Relaxed surfaces of Co2TaAl (Fm-3m)

Miller indices refer to the conventional cell with roughly a = 5.9 Å. A slab's termination, or an adsorbate's site, needn't be the most stable one. Unless it was free, the lattice is the bulk crystal's, which may come from another functional.

A (110) slab (5 Al, 10 Co and 5 Ta atoms, net moment 8 μB), relaxed in r2SCAN:
20
Lattice="4.187 0 0 0 5.9212 0 0 0 23.2739" pbc="T T F"
Al 0 2.961 7.398
Ta 0 0 7.465
Co 2.093 1.487 7.578
Co 2.093 4.434 7.578
Al 2.093 0 9.545
Co 0 1.452 9.518
Ta 2.093 2.961 9.531
Co 0 4.469 9.518
Ta 0 0 11.637
Co 2.093 1.471 11.637
Al 0 2.961 11.637
Co 2.093 4.45 11.637
Al 2.093 0 13.729
Ta 2.093 2.961 13.743
Co 0 1.452 13.756
Co 0 4.469 13.756
Co 2.093 1.487 15.696
Co 2.093 4.434 15.696
Ta 0 0 15.809
Al 0 2.961 15.876

A (331) slab (16 Al, 32 Co and 16 Ta atoms, net moment 29 μB), relaxed in r2SCAN:
64
Lattice="8.3739 0 0 2.0935 9.1253 0 0 0 25.7674" pbc="T T F"
Al 4.188 2.843 7.59
Co 2.164 1.381 7.92
Co 6.214 1.39 7.916
Ta 2.092 9.055 8.2
Ta 6.285 9.107 8.193
Co 8.381 7.644 8.587
Co 4.181 7.683 8.589
Al 2.121 6.191 8.76
Al 6.255 6.198 8.777
Co 8.37 4.872 9.243
Co 4.189 4.774 9.271
Ta 2.068 3.38 9.43
Ta 6.309 3.384 9.431
Co 8.374 1.888 9.726
Co 4.186 1.887 9.882
Al 2.097 0.48 10.185
Al 6.278 0.475 10.184
Co 2.097 8.176 10.465
Co 6.28 8.167 10.502
Ta 8.373 6.706 10.842
Ta 4.189 6.713 10.851
Co 2.102 5.277 11.18
Co 6.273 5.27 11.201
Al 4.19 3.831 11.534
Al 8.372 3.831 11.504
Co 2.098 2.413 11.833
Co 6.276 2.417 11.848
Ta 4.19 0.957 12.228
Ta 8.372 0.969 12.19
Co 4.181 8.656 12.537
Co 8.381 8.657 12.54
Al 2.089 7.207 12.88
Al 6.285 7.202 12.887
Co 4.193 5.752 13.23
Co 8.367 5.751 13.227
Ta 2.09 4.326 13.539
Ta 6.283 4.314 13.578
Co 4.183 2.87 13.935
Co 8.378 2.866 13.919
Al 2.09 1.452 14.234
Al 6.283 1.452 14.263
Co 0.007 0.013 14.567
Co 4.178 0.006 14.587
Ta 4.185 7.695 14.917
Ta 8.375 7.702 14.926
Co 2.094 6.242 15.265
Co 6.277 6.232 15.303
Al 4.183 4.803 15.582
Al 8.376 4.808 15.584
Co 2.094 3.396 15.885
Co 6.28 3.395 16.041
Ta 4.212 1.903 16.337
Ta 8.346 1.899 16.337
Co 6.285 0.411 16.524
Co 2.091 0.509 16.497
Al 2.119 8.211 16.99
Al 6.253 8.217 17.007
Co 4.193 6.726 17.179
Co 8.367 6.764 17.181
Ta 2.088 5.302 17.575
Ta 6.282 5.353 17.568
Co 4.117 3.902 17.847
Co 8.44 3.893 17.852
Al 2.092 2.44 18.177

A (111) slab (6 Al, 12 Co and 6 Ta atoms, net moment 12.2 μB), relaxed in r2SCAN:
24
Lattice="4.187 0 0 0 7.252 0 0 0 25.1559" pbc="T T F"
Al 0 2.392 7.596
Co 2.093 1.257 8.446
Co 0 4.765 8.416
Ta 2.093 3.638 9.134
Ta 0 7.251 9.161
Co 2.093 6.057 9.954
Co 0 2.402 10.087
Al 2.093 1.203 10.885
Al 0 4.836 10.872
Co 2.093 3.629 11.708
Co 0 7.244 11.701
Ta 0 2.417 12.578
Ta 2.093 6.043 12.578
Co 2.093 1.206 13.448
Co 0 4.843 13.455
Al 2.093 3.631 14.271
Al 0 7.251 14.284
Co 0 2.433 15.069
Co 2.093 6.029 15.202
Ta 2.093 1.197 16.022
Ta 0 4.836 15.995
Co 0 0.07 16.74
Co 2.093 3.578 16.71
Al 0 2.443 17.56

A (211) slab (9 Al, 18 Co and 9 Ta atoms, net moment 9.9 μB), relaxed in r2SCAN:
36
Lattice="4.187 0 0 0 10.2559 0 0 0 24.5694" pbc="T T F"
Al 0 5.202 7.544
Ta 0 0.001 7.563
Co 0 2.596 7.606
Co 0 7.688 7.649
Al 2.093 1.744 8.588
Ta 2.093 6.852 8.567
Co 2.093 9.461 8.629
Co 2.093 4.311 8.723
Co 0 0.83 9.823
Ta 0 3.425 9.864
Co 0 5.988 9.908
Al 0 8.529 9.895
Co 2.093 2.545 11.073
Al 2.093 5.137 11.071
Co 2.093 7.68 11.067
Ta 2.093 10.247 11.068
Al 0 1.709 12.285
Co 0 4.268 12.292
Ta 0 6.837 12.285
Co 0 9.407 12.277
Co 2.093 0.874 13.496
Ta 2.093 3.428 13.502
Co 2.093 5.994 13.503
Al 2.093 8.537 13.498
Co 0 2.588 14.746
Al 0 5.145 14.674
Co 0 7.686 14.662
Ta 0 10.25 14.706
Co 2.093 9.363 15.847
Co 2.093 4.214 15.94
Al 2.093 1.675 15.981
Ta 2.093 6.822 16.003
Co 0 5.987 16.92
Co 0 0.823 16.963
Ta 0 3.418 17.006
Al 0 8.473 17.025
